Relaxed point defects in Ba2Ti11O24 (P1)

Each is one defect in a periodic cell, named by the atoms that it adds and removes. Nearby atoms may have rearranged, and its site needn't be the most stable one. Unless it was free, the lattice is the bulk crystal's, which may come from another functional.

Ti in place of one O atom (Ba4O47Ti23, charge +6), loosely relaxed in r2SCAN:
74
Lattice="-6.657 7.2269 -0.0258 -5.2734 1.6055 8.5204 7.6275 7.5773 -0.0355" pbc="T T T"
Ti -0.981 3.569 -0.003
Ti -0.49 10.979 -0.011
O -4.235 5.384 0.141
Ba 0.498 7.289 0.051
O 2.947 5.495 0.193
O -1.61 9.488 0.442
O -2.057 1.986 0.538
Ti 2.38 11.62 0.725
Ti 1.921 3.825 0.828
Ti 4.168 6.309 1.233
O -3.725 8.306 1.215
O 3.61 8.184 1.308
O -1.02 12.304 1.347
O 0.418 2.865 1.39
O -1.466 4.672 1.375
O 0.776 10.435 1.361
O 1.211 5.239 2.224
Ti -2.321 9.079 2.205
Ti 4.696 9.594 2.215
O -3.493 10.781 2.226
O 3.514 10.934 2.196
O 1.676 12.755 2.207
O -1.181 7.618 2.501
Ti -0.377 4.216 2.758
Ti 0.131 11.617 2.799
O -2.909 13.426 3.095
O -3.5 6.083 3.236
O -1.465 2.65 3.332
O -1.036 10.213 3.376
Ti -4.6 4.702 3.622
Ti -4.162 11.943 3.588
Ba 1.429 8.306 3.69
Ba -5.604 8.119 3.767
O 4.231 8.726 3.875
Ti -2.031 6.859 3.989
O -3 8.661 4.021
O 1.436 11.03 4.142
O -0.826 5.388 4.212
O -5.634 10.809 4.176
O -0.355 12.897 4.167
Ti -1.674 14.214 4.423
O -3.503 3.854 5.018
O -5.334 5.71 5.12
Ti -1.842 9.792 5.067
O -2.984 11.308 5.058
O -4.817 13.082 5.079
Ti -2.294 2.38 5.162
O -8.004 7.821 5.234
O -0.787 8.066 5.235
Ti -6.368 11.867 5.638
Ti 0.834 12.042 5.661
O -2.782 6.551 5.907
O -2.368 13.938 6.029
O -7.607 10.549 6.096
O -0.446 10.711 6.181
Ti -3.974 5.196 6.452
Ti -3.585 12.474 6.47
Ti -1.392 7.448 6.875
O -9.551 9.064 6.88
O -2.415 9.241 6.903
O -5.528 3.962 7.001
O -5.072 11.376 7.033
O -7.395 5.743 7.094
O -0.253 5.955 7.058
Ti -8.446 7.342 7.192
O -2.822 4.467 7.814
O -7.268 8.521 7.909
Ti -1.195 10.332 7.912
O -4.265 13.666 7.897
O -4.687 6.195 7.971
Ti -8.301 10.095 8.03
O -2.404 11.816 7.95
O -0.254 8.565 8.112
Ba -11.764 8.835 8.343

Ti in place of one O atom (Ba4O47Ti23, charge -2), loosely relaxed in r2SCAN:
74
Lattice="-6.657 7.2269 -0.0258 -5.2734 1.6055 8.5204 7.6275 7.5773 -0.0355" pbc="T T T"
Ti -1.007 3.578 0.106
O -4.251 5.346 0.078
O 2.846 5.538 0.1
Ba 0.345 7.184 0.315
O 5.468 9.617 0.441
O -1.657 9.404 0.452
Ti 2.455 11.517 0.745
Ti 1.968 4.073 0.771
O -3.811 8.215 1.246
O 3.349 8.395 1.287
O -0.96 12.137 1.257
O 0.402 2.885 1.374
O -1.398 4.734 1.402
O 0.886 10.345 1.365
O -4.008 3.372 2.223
O 1.17 5.318 2.241
Ti -2.448 9.104 2.233
Ti 4.779 9.224 2.23
O -3.54 10.761 2.154
O 1.697 12.75 2.184
O -0.689 15.024 2.447
O -1.235 7.683 2.57
Ti 0.074 11.667 2.625
Ti -0.267 4.12 2.879
O -3.534 6.074 3.29
O -1.074 10.275 3.308
O -2.896 13.38 3.299
O -1.535 2.751 3.402
Ba -5.765 7.871 3.439
Ti -4.09 12.027 3.543
Ti -4.553 4.568 3.59
Ba 1.473 8.306 3.669
O 4.093 8.815 4.015
Ti -2.057 6.863 4.091
O -3.186 8.777 4.09
Ti -1.504 14.273 4.066
O -0.866 5.443 4.218
O -5.545 10.602 4.22
O 1.515 10.967 4.175
O -0.245 12.863 4.152
O -3.494 3.894 5.069
O -5.345 5.719 5.125
O 1.771 5.924 5.094
Ti -1.632 9.826 5.056
Ti -2.269 2.383 5.163
O -7.931 7.916 5.24
O -0.855 8.053 5.234
Ti -4.118 10.071 5.562
Ti -6.35 11.906 5.63
Ti 0.859 12.017 5.637
O -2.827 6.572 5.927
O -2.209 13.914 5.869
O -7.646 10.574 6.157
O -0.542 10.885 6.182
Ti -3.485 12.641 6.396
Ti -4.013 5.211 6.457
O -9.63 9.053 6.897
O -2.657 9.332 6.866
O -5.522 3.915 7.005
O -4.965 11.172 7.002
O -7.346 5.783 7.097
O -0.301 5.967 7.094
Ti -8.482 7.287 7.095
Ti -1.421 7.46 7.097
O -0.253 8.736 7.811
O -2.86 4.478 7.856
O -4.767 6.245 7.931
O -7.31 8.505 7.894
O -2.389 11.898 7.877
O -4.29 13.679 7.877
Ti -8.384 10.061 8.044
Ti -1.331 10.268 8.046
Ti -5.715 12.482 8.404
Ba 2.278 9.109 8.471

Ti in place of one O atom (Ba4O47Ti23, charge +3, atomic moments summing to 0.9 μB), loosely relaxed in r2SCAN:
74
Lattice="-6.657 7.2269 -0.0258 -5.2734 1.6055 8.5204 7.6275 7.5773 -0.0355" pbc="T T T"
O -4.259 5.335 0.063
O 2.865 5.477 0.119
Ti -0.475 10.908 0.083
Ba 0.333 7.162 0.363
O 5.458 9.632 0.407
O -1.659 9.434 0.493
Ti 1.998 3.973 0.743
Ti 2.505 11.513 0.762
O -1.437 4.739 1.349
O -3.79 8.256 1.263
O 3.354 8.445 1.253
O -0.964 12.132 1.301
O 0.373 2.91 1.383
O 0.871 10.354 1.357
O -3.988 3.389 2.224
Ti 4.786 9.245 2.196
O -3.538 10.793 2.211
O 1.709 12.732 2.187
O 1.163 5.282 2.269
Ti -2.456 9.101 2.269
O -0.726 15.022 2.439
O -1.274 7.669 2.606
Ti -0.429 4.117 2.679
Ti 0.134 11.679 2.717
O -3.492 6.078 3.297
O -1.042 10.248 3.341
O -2.96 13.442 3.256
O -1.512 2.765 3.402
Ba -5.785 7.876 3.457
Ti -4.131 12.116 3.464
Ti -4.524 4.587 3.595
Ba 1.52 8.339 3.691
O 4.104 8.845 3.997
Ti -1.513 14.307 4.033
Ti -2.016 6.802 4.103
O 1.489 10.999 4.143
O -0.786 5.355 4.207
O -3.174 8.815 4.153
O -0.275 12.878 4.163
O -5.428 10.641 4.344
O -3.503 3.889 5.068
O -5.332 5.711 5.115
Ti -1.553 9.731 5.056
O -4.834 13.064 5.067
Ti -2.317 2.362 5.157
O -7.976 7.908 5.227
O -0.815 8.029 5.251
Ti -4.102 9.98 5.618
Ti 0.838 12.033 5.619
Ti -6.416 11.886 5.674
O -2.766 6.545 5.929
O -2.27 13.95 5.851
O -7.644 10.592 6.15
O -0.533 10.849 6.157
Ti -4.004 5.238 6.426
Ti -3.517 12.777 6.452
O -2.669 9.326 6.825
O -9.613 9.064 6.904
O -4.968 11.196 6.908
O -5.551 3.952 7.019
O -7.367 5.787 7.057
O -0.218 5.9 7.08
Ti -8.495 7.329 7.093
Ti -1.398 7.411 7.155
O -2.863 4.453 7.839
O -0.308 8.727 7.826
O -2.42 11.915 7.817
O -4.741 6.222 7.937
O -7.323 8.509 7.904
O -4.313 13.662 7.884
Ti -1.333 10.298 8.037
Ti -8.372 10.053 8.051
Ba 2.259 9.109 8.421
Ti -6.279 5.155 8.472

Ti in place of one O atom (Ba4O47Ti23, charge +1, atomic moments summing to 0.9 μB), loosely relaxed in r2SCAN:
74
Lattice="-6.657 7.2269 -0.0258 -5.2734 1.6055 8.5204 7.6275 7.5773 -0.0355" pbc="T T T"
Ti -0.476 10.926 0.047
O -4.255 5.33 0.064
O 2.874 5.483 0.115
Ba 0.347 7.162 0.334
O 5.463 9.634 0.422
O -1.66 9.433 0.463
Ti 1.992 4.01 0.769
Ti 2.486 11.508 0.752
O -3.801 8.232 1.26
O 3.351 8.423 1.266
O -0.966 12.136 1.295
O 0.372 2.895 1.393
O -1.425 4.733 1.364
O 0.866 10.348 1.35
O -3.999 3.378 2.222
Ti 4.777 9.243 2.2
O -3.542 10.765 2.209
O 1.702 12.744 2.187
O 1.164 5.273 2.253
Ti -2.437 9.092 2.251
O -0.711 15.027 2.445
O -1.231 7.671 2.586
Ti -0.399 4.121 2.712
Ti 0.125 11.67 2.707
O -3.497 6.073 3.295
O -1.037 10.25 3.325
O -2.942 13.415 3.272
O -1.526 2.766 3.403
Ba -5.776 7.888 3.479
Ti -4.114 12.067 3.511
Ti -4.528 4.592 3.589
Ba 1.506 8.317 3.685
O 4.094 8.831 4.003
Ti -1.524 14.299 4.038
Ti -2.026 6.849 4.099
O -3.15 8.784 4.138
O 1.486 10.988 4.144
O -0.807 5.383 4.206
O -0.27 12.872 4.166
O -5.517 10.667 4.315
O -3.513 3.883 5.069
O -5.338 5.716 5.116
Ti -1.569 9.776 5.057
O -4.849 13.103 5.063
Ti -2.316 2.37 5.161
O -7.964 7.915 5.23
O -0.815 8.039 5.246
Ti -4.068 10.037 5.574
Ti 0.852 12.03 5.621
Ti -6.42 11.898 5.659
O -2.776 6.545 5.931
O -2.246 13.93 5.857
O -7.668 10.602 6.152
O -0.527 10.865 6.18
Ti -3.997 5.231 6.442
Ti -3.506 12.727 6.422
O -2.633 9.3 6.845
O -9.626 9.051 6.899
O -5 11.207 6.902
O -5.545 3.943 7.031
O -7.363 5.787 7.064
O -0.236 5.923 7.075
Ti -8.494 7.325 7.09
Ti -1.404 7.446 7.136
O -0.268 8.727 7.832
O -2.425 11.894 7.837
O -2.879 4.45 7.855
O -4.755 6.235 7.934
O -7.317 8.51 7.896
O -4.308 13.655 7.885
Ti -1.329 10.279 8.036
Ti -8.379 10.06 8.058
Ba 2.285 9.109 8.441
Ti -6.279 5.156 8.496

Ti in place of one O atom (Ba4O47Ti23, charge +5, atomic moments summing to 0.7 μB), loosely relaxed in r2SCAN:
74
Lattice="-6.657 7.2269 -0.0258 -5.2734 1.6055 8.5204 7.6275 7.5773 -0.0355" pbc="T T T"
O -4.272 5.34 0.066
O 2.862 5.489 0.123
Ti -0.497 10.928 0.15
Ba 0.306 7.166 0.425
O 5.461 9.638 0.39
O -1.64 9.433 0.51
Ti 1.989 3.96 0.709
Ti 2.516 11.534 0.809
O 3.352 8.46 1.239
O -1.45 4.738 1.345
O -3.785 8.292 1.278
O 0.379 2.913 1.366
O 0.868 10.366 1.366
O -0.997 12.125 1.352
O -3.976 3.397 2.238
Ti -2.451 9.134 2.245
Ti 4.802 9.24 2.186
O -3.541 10.817 2.203
O 1.707 12.72 2.199
O 1.136 5.317 2.253
O -0.749 15.005 2.425
O -1.32 7.685 2.639
Ti -0.445 4.084 2.65
Ti 0.144 11.675 2.761
O -3.492 6.09 3.3
O -2.986 13.441 3.251
O -1.501 2.746 3.392
Ba -5.832 7.817 3.356
O -1.035 10.235 3.394
Ti -4.199 12.141 3.387
Ti -4.516 4.574 3.62
Ba 1.572 8.341 3.631
O 4.117 8.85 3.993
Ti -1.533 14.304 4.026
Ti -1.993 6.718 4.087
O -0.76 5.313 4.205
O -3.162 8.961 4.215
O 1.497 11.003 4.156
O -0.289 12.879 4.175
O -5.407 10.623 4.331
Ti -2.305 2.344 5.149
O -3.472 3.91 5.073
O -5.33 5.726 5.112
Ti -1.45 9.598 5.087
O -4.783 12.981 5.082
O -7.983 7.902 5.228
O -0.715 7.973 5.236
Ti -4.226 9.842 5.645
Ti 0.835 12.052 5.624
Ti -6.42 11.876 5.672
O -2.74 6.582 5.919
O -2.301 13.959 5.856
O -0.544 10.84 6.128
O -7.602 10.561 6.158
Ti -4.006 5.257 6.408
Ti -3.549 12.851 6.551
O -2.671 9.42 6.726
O -9.607 9.079 6.905
O -4.904 11.147 6.876
O -5.542 3.98 7.011
O -7.378 5.791 7.049
O -0.189 5.862 7.095
Ti -8.509 7.329 7.094
Ti -1.374 7.34 7.19
O -2.839 4.473 7.814
O -0.359 8.73 7.802
O -2.44 11.933 7.814
O -4.731 6.238 7.929
O -7.334 8.508 7.916
O -4.346 13.715 7.91
Ti -8.378 10.045 8.045
Ti -1.322 10.337 8.045
Ba 2.231 9.153 8.381
Ti -6.28 5.178 8.45

Ti in place of one O atom (Ba4O47Ti23, charge -1, atomic moments summing to 0.9 μB), loosely relaxed in r2SCAN:
74
Lattice="-6.657 7.2269 -0.0258 -5.2734 1.6055 8.5204 7.6275 7.5773 -0.0355" pbc="T T T"
Ti -0.455 10.898 -0.04
Ti -1 3.568 0.052
O -4.241 5.349 0.076
O 2.848 5.528 0.105
Ba 0.351 7.172 0.344
O 5.47 9.618 0.427
O -1.645 9.416 0.463
Ti 1.968 4.04 0.736
Ti 2.483 11.535 0.792
O -3.802 8.225 1.255
O 3.343 8.405 1.272
O -0.966 12.129 1.258
O 0.392 2.883 1.367
O -1.406 4.714 1.408
O 0.881 10.356 1.362
O -3.992 3.348 2.232
Ti -2.44 9.106 2.248
Ti 4.757 9.242 2.2
O -3.531 10.773 2.179
O 1.671 12.768 2.173
O 1.17 5.295 2.257
O -0.713 15.017 2.444
O -1.229 7.685 2.584
Ti 0.095 11.676 2.655
Ti -0.333 4.096 2.812
O -3.523 6.099 3.294
O -1.045 10.26 3.319
O -2.933 13.42 3.284
O -1.515 2.733 3.407
Ba -5.778 7.848 3.442
Ti -4.087 12.051 3.491
Ti -4.56 4.592 3.61
Ba 1.478 8.305 3.677
O 4.091 8.821 4.01
Ti -1.499 14.296 4.046
Ti -2.053 6.847 4.09
O -3.172 8.783 4.127
O -0.843 5.408 4.186
O -5.529 10.641 4.233
O 1.494 10.974 4.158
O -0.277 12.863 4.155
O -3.479 3.869 5.063
O -5.378 5.74 5.124
Ti -1.597 9.797 5.051
O -4.855 13.087 5.075
Ti -2.303 2.377 5.162
O -7.948 7.897 5.233
O -0.836 8.054 5.242
Ti -4.095 10.06 5.564
Ti -6.396 11.897 5.65
Ti 0.858 12.034 5.626
O -2.794 6.565 5.926
O -2.228 13.925 5.863
O -7.643 10.564 6.155
O -0.548 10.886 6.178
Ti -4.007 5.205 6.44
Ti -3.477 12.701 6.431
O -2.653 9.319 6.845
O -9.617 9.049 6.904
O -5.529 3.922 7.012
O -4.964 11.204 6.97
O -7.36 5.777 7.096
O -0.272 5.953 7.101
Ti -8.477 7.303 7.103
Ti -1.416 7.452 7.118
O -0.266 8.742 7.811
O -2.844 4.451 7.85
O -4.773 6.251 7.94
O -7.3 8.499 7.895
O -2.405 11.904 7.858
O -4.3 13.674 7.861
Ti -1.335 10.287 8.031
Ti -8.377 10.063 8.058
Ba 2.274 9.108 8.473

Ti in place of one Ba atom (Ba3O48Ti23, charge +2), loosely relaxed in r2SCAN:
74
Lattice="-6.657 7.2269 -0.0258 -5.2734 1.6055 8.5204 7.6275 7.5773 -0.0355" pbc="T T T"
Ti -0.911 3.527 0.022
O -4.104 5.323 0.062
O 2.919 5.495 0.109
Ba 0.515 7.248 0.134
O 5.452 9.708 0.416
O -1.629 9.445 0.457
Ti 2.412 11.734 0.713
Ti 2.023 4.013 0.754
Ti -0.303 13.707 0.756
O 3.39 8.449 1.212
O -1.393 4.768 1.316
O -3.697 8.222 1.258
O 0.417 2.969 1.375
O 0.817 10.361 1.362
O -1.03 12.194 1.361
O -4.065 3.4 2.205
O 1.231 5.315 2.233
Ti -2.333 9.043 2.218
Ti 4.678 9.411 2.164
O -3.514 10.754 2.211
O 1.606 12.797 2.158
O -0.659 14.846 2.207
O -1.164 7.621 2.549
Ti -0.383 4.234 2.723
Ti 0.179 11.446 2.846
O -1.495 2.767 3.319
O -3.468 6.066 3.253
O -3.003 13.467 3.251
Ba -5.7 8.073 3.358
O -1.054 10.175 3.399
Ti -4.097 12.011 3.505
Ti -4.531 4.642 3.61
Ba 1.501 8.228 3.858
O 4.176 8.814 3.912
O -3.044 8.65 4.033
Ti -1.53 14.233 4.039
Ti -2.029 6.877 4.076
O 1.492 10.974 4.124
O -0.798 5.42 4.224
O -5.635 10.819 4.167
O -0.326 12.799 4.159
O -3.482 3.879 5.013
Ti -2.243 2.356 5.105
O -5.321 5.693 5.085
O -7.935 7.882 5.137
O -3.012 11.309 5.069
O -4.85 13.114 5.108
Ti -1.841 9.72 5.154
O -0.838 8.081 5.276
Ti -6.339 11.83 5.597
Ti 0.816 12.038 5.696
O -2.253 13.942 5.837
O -2.742 6.525 5.938
O -7.617 10.587 6.125
O -0.502 10.754 6.151
Ti -3.459 12.617 6.314
Ti -4.003 5.182 6.435
O -9.533 9.043 6.83
O -5.518 3.98 6.993
O -7.333 5.773 7.032
Ti -8.413 7.345 7.046
O -2.426 9.245 6.962
O -5.008 11.417 7.038
O -0.229 5.941 7.101
Ti -1.419 7.393 7.093
O -2.832 4.457 7.845
O -7.259 8.528 7.845
O -4.691 6.236 7.907
O -2.457 11.94 7.857
O -0.073 8.637 8.04
Ti -8.413 10.028 8.022
Ti -1.303 10.416 8.002
O -4.39 13.915 8.093
Ti -5.714 12.417 8.457
